Relaxed structures: LiCu2TaSe4

In LiCu2TaSe4, one Ta atom in 4 was replaced by Hf or W. All runs used one cell of 32 atoms, in which the atoms and the lattice relaxed.

Hf substituting for Ta in LiCu2TaSe4 (P-42m), 1 in 4, relaxed in r2SCAN (VASP):
{"group": "I-42m", "cell": {"a": 11.347, "c": 12.56}, "sites": [["Cu", "8f", 0, 0.2515, 0], ["Cu", "8g", 0, 0.25, 0.5], ["Hf", "2a", 0, 0, 0], ["Li", "4d", 0, 0.5, 0.25], ["Li", "4e", 0, 0, 0.249], ["Se", "8i", 0.1229, 0.1229, 0.3875], ["Se", "8i", 0.1265, 0.1265, 0.8839], ["Se", "16j", 0.1223, 0.3774, 0.6132], ["Ta", "2b", 0, 0, 0.5], ["Ta", "4c", 0, 0.5, 0]]}

Hf substituting for Ta in LiCu2TaSe4 (P-42m), 1 in 4, relaxed in PBEsol (VASP):
{"group": "I-42m", "cell": {"a": 11.215, "c": 12.435}, "sites": [["Cu", "8f", 0, 0.2513, 0], ["Cu", "8g", 0, 0.2499, 0.5], ["Hf", "2a", 0, 0, 0], ["Li", "4d", 0, 0.5, 0.25], ["Li", "4e", 0, 0, 0.248], ["Se", "8i", 0.1245, 0.1245, 0.3865], ["Se", "8i", 0.1283, 0.1283, 0.8833], ["Se", "16j", 0.124, 0.3758, 0.614], ["Ta", "2b", 0, 0, 0.5], ["Ta", "4c", 0, 0.5, 0]]}

W substituting for Ta in LiCu2TaSe4 (P-42m), 1 in 4, spin-polarized, relaxed in r2SCAN (VASP):
{"group": "I-42m", "cell": {"a": 11.295, "c": 12.477}, "sites": [["Cu", "8f", 0, 0.2487, 0], ["Cu", "8g", 0, 0.2499, 0.5], ["Li", "4d", 0, 0.5, 0.25], ["Li", "4e", 0, 0, 0.2489], ["Se", "8i", 0.1231, 0.1231, 0.8879], ["Se", "8i", 0.1237, 0.1237, 0.3865], ["Se", "16j", 0.1236, 0.3761, 0.1134], ["Ta", "2b", 0, 0, 0.5], ["Ta", "4c", 0, 0.5, 0], ["W", "2a", 0, 0, 0]]}

W substituting for Ta in LiCu2TaSe4 (P-42m), 1 in 4, spin-polarized, relaxed in PBEsol (VASP):
{"group": "I-42m", "cell": {"a": 11.154, "c": 12.359}, "sites": [["Cu", "8f", 0, 0.2488, 0], ["Cu", "8g", 0, 0.2499, 0.5], ["Li", "4d", 0, 0.5, 0.25], ["Li", "4e", 0, 0, 0.2491], ["Se", "8i", 0.124, 0.124, 0.8866], ["Se", "8i", 0.1253, 0.1253, 0.3853], ["Se", "16j", 0.1254, 0.3743, 0.1143], ["Ta", "2b", 0, 0, 0.5], ["Ta", "4c", 0, 0.5, 0], ["W", "2a", 0, 0, 0]]}
